Relaxed structures from a DFT study of Mg substituting for Ru at the Σ5 (310)[001] symmetric tilt grain boundary in CsCl-type RuAl

They can include metastable forms and reference structures, such as a clean host or a free molecule. Learned potentials proposed many of the starting structures, and made any amorphous part.

A periodic cell (Al78MgRu77), relaxed in r2SCAN with the first 24 atoms held:
156
Lattice="8.9491 0 0 0 9.4332 0 0 0 25.0331" pbc="T T T"
Ru 1.492 8.683 0.612
Ru 4.475 8.683 0.612
Ru 7.458 8.683 0.612
Al 0 4.099 0.861
Al 2.983 4.099 0.861
Al 5.966 4.099 0.861
Ru 1.492 5.923 1.692
Ru 4.475 5.923 1.692
Ru 7.458 5.923 1.692
Al 0 0.98 1.961
Al 2.983 0.98 1.961
Al 5.966 0.98 1.961
Al 0 8.631 23.527
Al 2.983 8.631 23.527
Al 5.966 8.631 23.527
Ru 1.492 3.82 23.87
Ru 4.475 3.82 23.87
Ru 7.458 3.82 23.87
Al 0 1.786 24.472
Al 2.983 1.786 24.472
Al 5.966 1.786 24.472
Ru 0 6.539 24.729
Ru 2.983 6.539 24.729
Ru 5.966 6.539 24.729
Ru 1.492 2.961 2.542
Ru 4.475 2.961 2.541
Ru 7.458 2.961 2.542
Al 0 7.755 2.627
Al 2.982 7.756 2.626
Al 5.967 7.756 2.626
Al 0 4.812 3.619
Al 2.984 4.813 3.618
Al 5.966 4.813 3.618
Ru 1.491 0.108 3.687
Ru 4.474 0.108 3.684
Ru 7.458 0.109 3.687
Al 0.001 2.037 4.537
Al 2.986 2.037 4.537
Al 5.965 2.037 4.536
Ru 1.492 6.726 4.477
Ru 4.475 6.728 4.476
Ru 7.457 6.726 4.477
Ru 1.494 3.881 5.484
Ru 4.475 3.882 5.485
Ru 7.456 3.881 5.484
Al 0 8.564 5.546
Al 2.985 8.565 5.545
Al 5.965 8.565 5.545
Ru 1.496 1.054 6.43
Ru 4.476 1.054 6.437
Ru 7.455 1.054 6.43
Al 0.001 5.812 6.351
Al 2.991 5.813 6.351
Al 5.96 5.813 6.351
Al 0.002 2.901 7.38
Al 2.99 2.9 7.391
Al 5.961 2.901 7.391
Ru 1.496 7.636 7.401
Ru 4.476 7.64 7.405
Ru 7.455 7.636 7.4
Ru 4.476 4.842 8.226
Ru 1.502 4.852 8.209
Ru 7.451 4.852 8.208
Al 0.002 0.122 8.289
Al 2.994 0.133 8.307
Al 5.959 0.132 8.307
Al 0.002 6.627 9.294
Al 2.997 6.624 9.294
Al 5.956 6.624 9.294
Ru 1.489 2.008 9.357
Ru 4.477 2.028 9.412
Ru 7.464 2.007 9.355
Al 0.002 3.999 9.934
Al 2.973 3.977 9.995
Al 5.98 3.977 9.993
Ru 1.506 8.479 10.16
Ru 4.477 8.495 10.191
Ru 7.448 8.479 10.16
Al 0.002 0.747 10.968
Al 2.976 0.83 11.028
Al 5.979 0.831 11.028
Ru 1.498 5.619 11.341
Ru 7.454 5.618 11.341
Ru 4.476 5.6 11.351
Al 0.002 7.692 11.97
Al 2.964 7.691 11.97
Al 5.989 7.691 11.97
Ru 3.165 2.959 12.199
Ru 5.787 2.96 12.197
Mg 0.004 2.867 12.312
Ru 1.518 0.469 13.072
Ru 7.438 0.466 13.072
Ru 4.478 0.757 13.144
Al 0.003 5.387 13.414
Al 2.996 5.364 13.39
Al 5.957 5.365 13.39
Ru 1.542 3.564 14.23
Ru 7.411 3.564 14.229
Ru 4.477 3.506 14.305
Al 0.003 8.4 14.502
Al 3.007 8.415 14.499
Al 5.947 8.414 14.499
Al 2.947 1.643 15.093
Al 6.007 1.643 15.093
Al 0.001 1.675 15.053
Ru 4.477 6.449 15.113
Ru 1.502 6.467 15.118
Ru 7.452 6.466 15.117
Al 0.002 4.598 16.139
Al 2.962 4.602 16.158
Al 5.992 4.602 16.158
Ru 1.489 9.325 16.211
Ru 4.477 9.334 16.217
Ru 7.465 9.325 16.211
Ru 1.489 2.681 16.999
Ru 4.476 2.683 16.99
Ru 7.464 2.681 16.999
Al 0.002 7.394 17.08
Al 2.983 7.399 17.084
Al 5.97 7.399 17.084
Ru 1.49 5.54 18.022
Ru 4.476 5.54 18.017
Ru 7.462 5.54 18.022
Al 0.001 0.863 18.072
Al 2.98 0.862 18.078
Al 5.973 0.862 18.078
Al 0.001 3.619 18.885
Al 2.982 3.618 18.883
Al 5.968 3.618 18.882
Ru 1.49 8.379 18.964
Ru 4.475 8.379 18.96
Ru 7.46 8.379 18.965
Ru 1.49 1.798 19.933
Ru 4.475 1.801 19.929
Ru 7.461 1.798 19.933
Al 0.001 6.53 19.918
Al 2.985 6.53 19.915
Al 5.965 6.53 19.915
Ru 1.492 4.598 20.761
Ru 4.475 4.595 20.76
Ru 7.457 4.598 20.761
Al 0.001 9.31 20.828
Al 2.983 9.312 20.824
Al 5.966 9.312 20.824
Al 0 2.822 21.82
Al 2.982 2.82 21.82
Al 5.967 2.82 21.82
Ru 1.493 7.441 21.875
Ru 4.475 7.443 21.873
Ru 7.457 7.441 21.874
Al 0 5.481 22.532
Al 2.984 5.481 22.532
Al 5.966 5.481 22.532
Ru 1.492 0.951 22.702
Ru 4.475 0.951 22.701
Ru 7.457 0.951 22.702

A periodic cell (Al78MgRu77), relaxed in r2SCAN with the first 24 atoms held:
156
Lattice="8.9491 0 0 0 9.4332 0 0 0 25.0331" pbc="T T T"
Ru 1.492 8.683 0.612
Ru 4.475 8.683 0.612
Ru 7.458 8.683 0.612
Al 0 4.099 0.861
Al 2.983 4.099 0.861
Al 5.966 4.099 0.861
Ru 1.492 5.923 1.692
Ru 4.475 5.923 1.692
Ru 7.458 5.923 1.692
Al 0 0.98 1.961
Al 2.983 0.98 1.961
Al 5.966 0.98 1.961
Al 0 8.631 23.527
Al 2.983 8.631 23.527
Al 5.966 8.631 23.527
Ru 1.492 3.82 23.87
Ru 4.475 3.82 23.87
Ru 7.458 3.82 23.87
Al 0 1.786 24.472
Al 2.983 1.786 24.472
Al 5.966 1.786 24.472
Ru 0 6.539 24.729
Ru 2.983 6.539 24.729
Ru 5.966 6.539 24.729
Ru 1.492 2.959 2.535
Ru 4.474 2.96 2.533
Ru 7.458 2.96 2.534
Al 0 7.753 2.624
Al 2.983 7.754 2.624
Al 5.966 7.754 2.623
Al 0.002 4.813 3.611
Al 2.982 4.813 3.611
Al 5.966 4.813 3.611
Ru 1.491 0.104 3.677
Ru 4.475 0.105 3.678
Ru 7.457 0.105 3.678
Al 0.001 2.037 4.525
Al 2.983 2.037 4.525
Al 5.967 2.037 4.525
Ru 1.491 6.723 4.475
Ru 4.475 6.723 4.473
Ru 7.457 6.723 4.473
Ru 1.492 3.88 5.472
Ru 4.475 3.881 5.469
Ru 7.459 3.881 5.469
Al -0.001 8.561 5.534
Al 2.984 8.561 5.534
Al 5.967 8.559 5.536
Al 2.988 5.804 6.349
Al 8.946 5.804 6.35
Ru 1.493 1.052 6.412
Ru 4.476 1.051 6.411
Ru 7.46 1.051 6.411
Al 5.967 5.806 6.35
Al 0.003 2.903 7.366
Al 2.983 2.903 7.366
Al 5.968 2.91 7.354
Ru 1.493 7.633 7.387
Ru 4.474 7.636 7.392
Ru 7.46 7.636 7.392
Ru 1.493 4.847 8.212
Ru 4.477 4.841 8.215
Ru 7.459 4.841 8.216
Al 0.004 0.122 8.278
Al 2.982 0.123 8.278
Al 5.968 0.124 8.279
Ru 1.494 1.997 9.328
Ru 4.491 2.011 9.307
Ru 7.446 2.011 9.307
Al 0.002 6.628 9.281
Al 2.984 6.628 9.281
Al 5.968 6.622 9.276
Al 0.016 3.967 9.971
Al 2.971 3.967 9.97
Al 5.968 3.959 9.992
Ru 1.494 8.499 10.189
Ru 4.486 8.497 10.161
Ru 7.451 8.497 10.161
Al 3.039 0.858 10.932
Al 8.899 0.858 10.931
Al 5.969 0.834 11.006
Ru 4.474 5.617 11.31
Ru 7.461 5.617 11.312
Ru 1.494 5.628 11.356
Al 3.032 7.669 11.942
Al 5.968 7.672 11.948
Al 8.904 7.669 11.943
Ru 5.966 2.919 12.203
Ru 3.029 2.969 12.162
Ru 8.903 2.967 12.164
Ru 4.442 0.644 13.122
Ru 7.495 0.645 13.122
Mg 1.494 0.817 13.138
Al 5.967 5.342 13.379
Al 3.019 5.356 13.386
Al 8.917 5.356 13.385
Ru 1.492 3.526 14.19
Ru 4.482 3.491 14.226
Ru 7.452 3.491 14.225
Al 3.065 8.364 14.52
Al 5.968 8.395 14.5
Al 8.871 8.365 14.52
Al 5.968 1.653 15.149
Ru 4.494 6.415 15.141
Ru 7.442 6.415 15.139
Ru 1.494 6.46 15.061
Al 3.044 1.714 15.254
Al 8.892 1.714 15.253
Al 0.005 4.582 16.156
Al 2.981 4.582 16.156
Al 5.968 4.577 16.17
Ru 1.494 9.33 16.161
Ru 4.487 9.305 16.23
Ru 7.45 9.305 16.23
Ru 1.493 2.696 17.034
Ru 4.495 2.698 17.055
Ru 7.44 2.698 17.055
Al 0.011 7.389 17.082
Al 2.975 7.389 17.082
Al 5.968 7.382 17.104
Ru 1.493 5.545 18.017
Ru 4.47 5.539 18.033
Ru 7.465 5.539 18.032
Al 0.004 0.858 18.076
Al 2.981 0.857 18.076
Al 5.967 0.851 18.094
Al 0.006 3.624 18.91
Al 2.978 3.624 18.91
Al 5.967 3.634 18.93
Ru 1.492 8.375 18.968
Ru 4.47 8.374 18.974
Ru 7.464 8.374 18.974
Ru 1.492 1.79 19.938
Ru 4.472 1.795 19.941
Ru 7.461 1.795 19.941
Al 0.003 6.526 19.922
Al 2.982 6.526 19.922
Al 5.967 6.527 19.923
Ru 1.492 4.599 20.775
Ru 4.472 4.599 20.779
Ru 7.461 4.598 20.779
Al 0.001 9.311 20.831
Al 2.982 9.311 20.831
Al 5.966 9.31 20.83
Al 0.003 2.817 21.823
Al 2.981 2.817 21.823
Al 5.966 2.819 21.824
Ru 1.492 7.443 21.875
Ru 4.475 7.441 21.88
Ru 7.458 7.441 21.88
Al 0.002 5.484 22.54
Al 2.982 5.484 22.54
Al 5.966 5.482 22.54
Ru 1.492 0.949 22.709
Ru 4.475 0.95 22.706
Ru 7.457 0.95 22.706

A periodic cell (Al78MgRu77), relaxed in r2SCAN with the first 24 atoms held:
156
Lattice="8.9491 0 0 0 9.4332 0 0 0 25.0331" pbc="T T T"
Ru 1.492 8.683 0.612
Ru 4.475 8.683 0.612
Ru 7.458 8.683 0.612
Al 0 4.099 0.861
Al 2.983 4.099 0.861
Al 5.966 4.099 0.861
Ru 1.492 5.923 1.692
Ru 4.475 5.923 1.692
Ru 7.458 5.923 1.692
Al 0 0.98 1.961
Al 2.983 0.98 1.961
Al 5.966 0.98 1.961
Al 0 8.631 23.527
Al 2.983 8.631 23.527
Al 5.966 8.631 23.527
Ru 1.492 3.82 23.87
Ru 4.475 3.82 23.87
Ru 7.458 3.82 23.87
Al 0 1.786 24.472
Al 2.983 1.786 24.472
Al 5.966 1.786 24.472
Ru 0 6.539 24.729
Ru 2.983 6.539 24.729
Ru 5.966 6.539 24.729
Ru 1.492 2.959 2.536
Ru 4.475 2.958 2.533
Ru 7.458 2.958 2.534
Al 0.002 7.75 2.625
Al 2.981 7.75 2.626
Al 5.966 7.75 2.626
Al 0.001 4.81 3.612
Al 2.982 4.81 3.612
Al 5.966 4.81 3.611
Ru 1.492 0.101 3.676
Ru 4.472 0.101 3.674
Ru 7.46 0.101 3.674
Al 0.002 2.029 4.528
Al 2.982 2.029 4.528
Al 5.967 2.03 4.526
Ru 1.491 6.713 4.48
Ru 4.471 6.716 4.475
Ru 7.462 6.716 4.475
Ru 1.492 3.871 5.467
Ru 4.474 3.871 5.466
Ru 7.46 3.871 5.467
Al 0.007 8.552 5.535
Al 2.976 8.552 5.535
Al 5.967 8.559 5.512
Al 5.967 5.785 6.342
Ru 1.493 1.046 6.42
Ru 4.473 1.039 6.409
Ru 7.461 1.039 6.41
Al 0.007 5.786 6.365
Al 2.978 5.786 6.365
Al 0.002 2.893 7.361
Al 2.983 2.894 7.361
Al 5.967 2.886 7.357
Ru 1.493 7.623 7.402
Ru 4.493 7.628 7.363
Ru 7.441 7.627 7.364
Ru 4.492 4.82 8.22
Ru 7.444 4.82 8.22
Al 0.004 0.098 8.279
Al 2.983 0.099 8.28
Al 5.967 0.088 8.273
Ru 1.492 4.832 8.29
Al 3.057 6.649 9.191
Al 8.878 6.649 9.191
Ru 4.5 1.947 9.307
Ru 7.436 1.946 9.307
Ru 1.493 1.99 9.323
Al 5.967 6.623 9.274
Al 3.09 3.848 9.948
Al 8.845 3.847 9.948
Al 5.968 3.935 10.009
Ru 1.493 8.441 10.21
Ru 4.474 8.494 10.172
Ru 7.461 8.494 10.172
Al 0.019 0.837 10.986
Al 2.969 0.837 10.986
Al 5.968 0.814 11.015
Mg 1.494 5.529 11.25
Ru 4.409 5.628 11.359
Ru 7.526 5.626 11.362
Al 5.968 7.664 11.943
Al 3.071 7.777 12.015
Al 8.863 7.777 12.015
Ru 3.01 2.923 12.228
Ru 5.966 2.905 12.221
Ru 8.923 2.922 12.227
Ru 4.459 0.727 13.125
Ru 7.478 0.727 13.124
Ru 1.494 0.757 13.133
Al 5.966 5.364 13.389
Al 3.045 5.382 13.483
Al 8.893 5.381 13.484
Ru 1.493 3.538 14.211
Ru 4.492 3.511 14.24
Ru 7.443 3.512 14.239
Al 0.018 8.433 14.52
Al 2.969 8.433 14.52
Al 5.968 8.443 14.487
Ru 1.494 6.469 15.125
Ru 7.442 6.476 15.148
Al 0.007 1.685 15.156
Al 2.979 1.685 15.156
Al 5.968 1.668 15.158
Ru 4.494 6.476 15.15
Al 0.004 4.612 16.177
Al 2.983 4.612 16.177
Al 5.968 4.615 16.177
Ru 1.494 9.336 16.232
Ru 4.476 9.33 16.215
Ru 7.461 9.33 16.215
Ru 1.493 2.711 17.022
Ru 4.477 2.708 17.02
Ru 7.459 2.708 17.02
Al 0.002 7.405 17.098
Al 2.984 7.406 17.099
Al 5.968 7.414 17.103
Ru 1.493 5.552 18.043
Ru 4.475 5.555 18.039
Ru 7.46 5.555 18.038
Al 2.988 0.877 18.084
Al 5.968 0.874 18.08
Al 8.947 0.878 18.084
Al 2.986 3.631 18.905
Al 5.967 3.632 18.903
Al 8.947 3.631 18.905
Ru 1.492 8.393 18.972
Ru 4.474 8.393 18.972
Ru 7.46 8.393 18.971
Ru 1.492 1.807 19.94
Ru 4.476 1.807 19.94
Ru 7.457 1.807 19.94
Al 0.001 6.543 19.928
Al 2.984 6.543 19.928
Al 5.967 6.542 19.926
Ru 1.492 4.604 20.775
Ru 4.475 4.605 20.772
Ru 7.457 4.605 20.772
Al 0.001 9.319 20.832
Al 2.983 9.319 20.831
Al 5.967 9.318 20.831
Al -0.001 2.824 21.825
Al 2.984 2.824 21.825
Al 5.967 2.825 21.826
Ru 1.492 7.445 21.882
Ru 4.475 7.446 21.88
Ru 7.458 7.446 21.88
Al 0 5.484 22.539
Al 2.984 5.485 22.539
Al 5.966 5.485 22.538
Ru 1.492 0.952 22.706
Ru 4.475 0.952 22.706
Ru 7.458 0.952 22.706

A periodic cell (Al78MgRu77), relaxed in r2SCAN with the first 24 atoms held:
156
Lattice="8.9491 0 0 0 9.4332 0 0 0 25.0331" pbc="T T T"
Ru 1.492 8.683 0.612
Ru 4.475 8.683 0.612
Ru 7.458 8.683 0.612
Al 0 4.099 0.861
Al 2.983 4.099 0.861
Al 5.966 4.099 0.861
Ru 1.492 5.923 1.692
Ru 4.475 5.923 1.692
Ru 7.458 5.923 1.692
Al 0 0.98 1.961
Al 2.983 0.98 1.961
Al 5.966 0.98 1.961
Al 0 8.631 23.527
Al 2.983 8.631 23.527
Al 5.966 8.631 23.527
Ru 1.492 3.82 23.87
Ru 4.475 3.82 23.87
Ru 7.458 3.82 23.87
Al 0 1.786 24.472
Al 2.983 1.786 24.472
Al 5.966 1.786 24.472
Ru 0 6.539 24.729
Ru 2.983 6.539 24.729
Ru 5.966 6.539 24.729
Ru 1.492 2.955 2.538
Ru 4.475 2.957 2.535
Ru 7.458 2.957 2.535
Al 0.002 7.75 2.634
Al 2.981 7.749 2.634
Al 5.966 7.749 2.632
Al 0.006 4.811 3.612
Al 2.977 4.811 3.612
Al 5.966 4.823 3.591
Ru 1.492 0.104 3.688
Ru 4.473 0.098 3.678
Ru 7.459 0.098 3.678
Al 0 2.022 4.539
Al 2.984 2.021 4.539
Al 5.966 2.008 4.536
Ru 1.491 6.718 4.489
Ru 4.469 6.714 4.481
Ru 7.462 6.714 4.481
Ru 4.492 3.871 5.439
Ru 7.44 3.871 5.439
Ru 1.492 3.861 5.473
Al 2.987 8.545 5.55
Al 8.945 8.544 5.55
Al 5.966 8.553 5.534
Al 5.966 5.761 6.343
Ru 4.469 1.033 6.439
Ru 7.463 1.032 6.439
Al 0.004 5.767 6.367
Al 2.98 5.767 6.367
Ru 1.492 1.044 6.496
Al 3.07 2.945 7.281
Al 8.863 2.945 7.279
Al 5.967 2.892 7.373
Ru 1.492 7.602 7.405
Ru 4.5 7.582 7.386
Ru 7.432 7.581 7.386
Ru 4.485 4.822 8.241
Ru 7.449 4.823 8.241
Al 5.967 0.093 8.299
Ru 1.492 4.74 8.281
Al 3.065 9.425 8.266
Al 8.869 9.425 8.266
Mg 1.493 1.989 9.35
Al 0.01 6.619 9.281
Al 2.975 6.619 9.28
Al 5.966 6.604 9.311
Ru 4.4 1.973 9.358
Ru 7.536 1.973 9.358
Al 5.968 3.922 10.014
Al 3.089 4.033 10.067
Al 8.845 4.034 10.068
Ru 1.493 8.541 10.177
Ru 4.485 8.469 10.193
Ru 7.45 8.469 10.194
Al 5.968 0.825 11.006
Al 3.076 0.744 11.131
Al 8.859 0.743 11.13
Ru 1.493 5.579 11.341
Ru 4.497 5.646 11.367
Ru 7.438 5.646 11.368
Al 2.957 7.613 11.95
Al 0.028 7.613 11.95
Al 5.967 7.681 11.998
Ru 3.023 2.9 12.221
Ru 5.965 2.911 12.229
Ru 8.911 2.9 12.22
Ru 1.494 0.752 13.13
Ru 4.511 0.771 13.191
Ru 7.426 0.772 13.19
Al 2.992 5.328 13.386
Al 5.967 5.334 13.404
Al 8.944 5.328 13.386
Ru 1.493 3.509 14.217
Ru 4.477 3.506 14.242
Ru 7.457 3.506 14.241
Al 5.968 8.449 14.516
Al 2.991 8.457 14.48
Al 8.944 8.457 14.479
Ru 1.493 6.481 15.058
Ru 4.474 6.475 15.074
Ru 7.461 6.475 15.074
Al 0.004 1.683 15.167
Al 2.982 1.683 15.168
Al 5.968 1.688 15.205
Al 0.006 4.629 16.148
Al 2.98 4.629 16.149
Al 5.967 4.627 16.157
Ru 1.493 9.329 16.207
Ru 4.471 9.329 16.227
Ru 7.464 9.329 16.227
Ru 1.493 2.719 17.015
Ru 4.471 2.721 17.025
Ru 7.464 2.721 17.025
Al 0.005 7.4 17.062
Al 2.98 7.4 17.062
Al 5.967 7.398 17.07
Ru 1.493 5.561 18.015
Ru 4.474 5.561 18.018
Ru 7.461 5.561 18.017
Al 0.007 0.881 18.077
Al 2.979 0.881 18.077
Al 5.967 0.884 18.079
Al 0.004 3.64 18.9
Al 2.981 3.64 18.9
Al 5.967 3.64 18.899
Ru 1.492 8.39 18.954
Ru 4.474 8.391 18.956
Ru 7.459 8.391 18.956
Ru 1.492 1.809 19.937
Ru 4.474 1.81 19.937
Ru 7.459 1.81 19.937
Al 0.001 6.543 19.916
Al 2.983 6.543 19.916
Al 5.966 6.543 19.916
Ru 1.492 4.609 20.767
Ru 4.474 4.608 20.766
Ru 7.458 4.608 20.766
Al 0.001 9.317 20.823
Al 2.983 9.318 20.823
Al 5.966 9.318 20.823
Al 0.001 2.827 21.823
Al 2.983 2.827 21.822
Al 5.966 2.826 21.822
Ru 1.492 7.448 21.872
Ru 4.474 7.448 21.874
Ru 7.458 7.448 21.874
Al -0.001 5.487 22.535
Al 2.984 5.487 22.535
Al 5.966 5.487 22.534
Ru 1.492 0.952 22.703
Ru 4.474 0.952 22.703
Ru 7.458 0.952 22.703

A periodic cell (Al78MgRu77), relaxed in r2SCAN with the first 24 atoms held:
156
Lattice="8.9491 0 0 0 9.4332 0 0 0 25.0331" pbc="T T T"
Ru 1.492 8.683 0.612
Ru 4.475 8.683 0.612
Ru 7.458 8.683 0.612
Al 0 4.099 0.861
Al 2.983 4.099 0.861
Al 5.966 4.099 0.861
Ru 1.492 5.923 1.692
Ru 4.475 5.923 1.692
Ru 7.458 5.923 1.692
Al 0 0.98 1.961
Al 2.983 0.98 1.961
Al 5.966 0.98 1.961
Al 0 8.631 23.527
Al 2.983 8.631 23.527
Al 5.966 8.631 23.527
Ru 1.492 3.82 23.87
Ru 4.475 3.82 23.87
Ru 7.458 3.82 23.87
Al 0 1.786 24.472
Al 2.983 1.786 24.472
Al 5.966 1.786 24.472
Ru 0 6.539 24.729
Ru 2.983 6.539 24.729
Ru 5.966 6.539 24.729
Ru 1.492 2.964 2.54
Ru 4.475 2.965 2.539
Ru 7.458 2.964 2.539
Al 0 7.759 2.624
Al 2.983 7.759 2.624
Al 5.966 7.758 2.624
Al 0 4.822 3.615
Al 2.984 4.822 3.615
Al 5.966 4.822 3.614
Ru 1.492 0.116 3.684
Ru 4.475 0.115 3.683
Ru 7.457 0.115 3.684
Al 0.001 2.049 4.533
Al 2.984 2.049 4.533
Al 5.967 2.048 4.533
Ru 1.492 6.738 4.474
Ru 4.475 6.739 4.475
Ru 7.458 6.739 4.475
Ru 1.492 3.898 5.479
Ru 4.477 3.896 5.479
Ru 7.457 3.896 5.478
Al 0.002 8.582 5.54
Al 2.982 8.582 5.54
Al 5.966 8.582 5.542
Al 2.988 5.83 6.348
Al 5.967 5.832 6.349
Al 8.947 5.83 6.348
Ru 1.493 1.076 6.429
Ru 4.476 1.073 6.429
Ru 7.459 1.074 6.429
Al 2.99 2.929 7.376
Al 5.967 2.925 7.384
Al 8.945 2.929 7.376
Ru 1.493 7.663 7.396
Ru 4.473 7.665 7.395
Ru 7.461 7.666 7.395
Ru 1.494 4.879 8.206
Ru 4.484 4.871 8.212
Ru 7.453 4.871 8.211
Al 0 0.156 8.3
Al 2.987 0.155 8.3
Al 5.968 0.151 8.302
Ru 1.494 2.038 9.343
Al 0.002 6.664 9.279
Al 2.984 6.664 9.28
Al 5.968 6.671 9.269
Ru 4.471 2.038 9.362
Ru 7.465 2.038 9.361
Al 0.014 4.022 9.955
Al 2.973 4.023 9.956
Al 5.969 3.991 10.006
Ru 1.494 8.532 10.162
Ru 4.469 8.534 10.174
Ru 7.467 8.534 10.174
Al 5.969 0.839 11.011
Al 0.027 0.861 11.038
Al 2.961 0.861 11.038
Ru 4.488 5.686 11.279
Ru 7.448 5.686 11.279
Ru 1.493 5.623 11.377
Al 5.969 7.713 11.949
Al 0.028 7.721 11.957
Al 2.959 7.72 11.957
Ru 3.239 3.007 12.097
Ru 8.695 3.007 12.096
Ru 5.967 2.914 12.237
Ru 1.495 0.418 13.11
Ru 4.495 0.721 13.143
Ru 7.443 0.718 13.143
Al 3.104 5.353 13.328
Al 8.832 5.354 13.328
Al 5.968 5.319 13.369
Mg 1.492 3.352 14.041
Ru 4.491 3.449 14.287
Ru 7.445 3.449 14.288
Al 3.006 8.349 14.501
Al 8.93 8.349 14.501
Al 5.968 8.385 14.491
Ru 1.493 6.366 15.015
Ru 4.489 6.405 15.115
Ru 7.447 6.405 15.114
Al 3.054 1.526 15.169
Al 8.881 1.525 15.169
Al 5.968 1.597 15.187
Al 3.015 4.604 16.187
Al 5.968 4.571 16.183
Al 8.92 4.604 16.187
Ru 4.489 9.242 16.239
Ru 7.447 9.241 16.239
Ru 1.493 9.268 16.212
Ru 1.493 2.675 16.91
Ru 4.476 2.662 17.027
Ru 7.459 2.662 17.027
Al 0.013 7.342 17.082
Al 2.973 7.342 17.082
Al 5.967 7.333 17.098
Ru 1.493 5.505 18.009
Al 0.007 0.84 18.064
Al 2.978 0.841 18.064
Al 5.967 0.839 18.088
Ru 4.479 5.514 18.051
Ru 7.456 5.514 18.051
Al 0.012 3.591 18.886
Al 2.973 3.591 18.886
Al 5.966 3.587 18.907
Ru 1.492 8.358 18.966
Ru 4.47 8.354 18.966
Ru 7.463 8.354 18.966
Ru 1.492 1.774 19.931
Ru 4.467 1.774 19.939
Ru 7.466 1.775 19.939
Al 0.009 6.516 19.923
Al 2.975 6.515 19.923
Al 5.966 6.524 19.935
Ru 1.492 4.584 20.766
Ru 4.473 4.583 20.767
Ru 7.46 4.583 20.767
Al 0.002 9.29 20.828
Al 2.981 9.29 20.828
Al 5.966 9.294 20.826
Al 0.002 2.812 21.819
Al 2.982 2.811 21.819
Al 5.966 2.81 21.818
Ru 1.492 7.428 21.885
Ru 4.474 7.43 21.884
Ru 7.458 7.43 21.884
Al 0.001 5.471 22.536
Al 2.983 5.471 22.536
Al 5.966 5.47 22.536
Ru 1.492 0.947 22.697
Ru 4.475 0.945 22.704
Ru 7.457 0.945 22.704
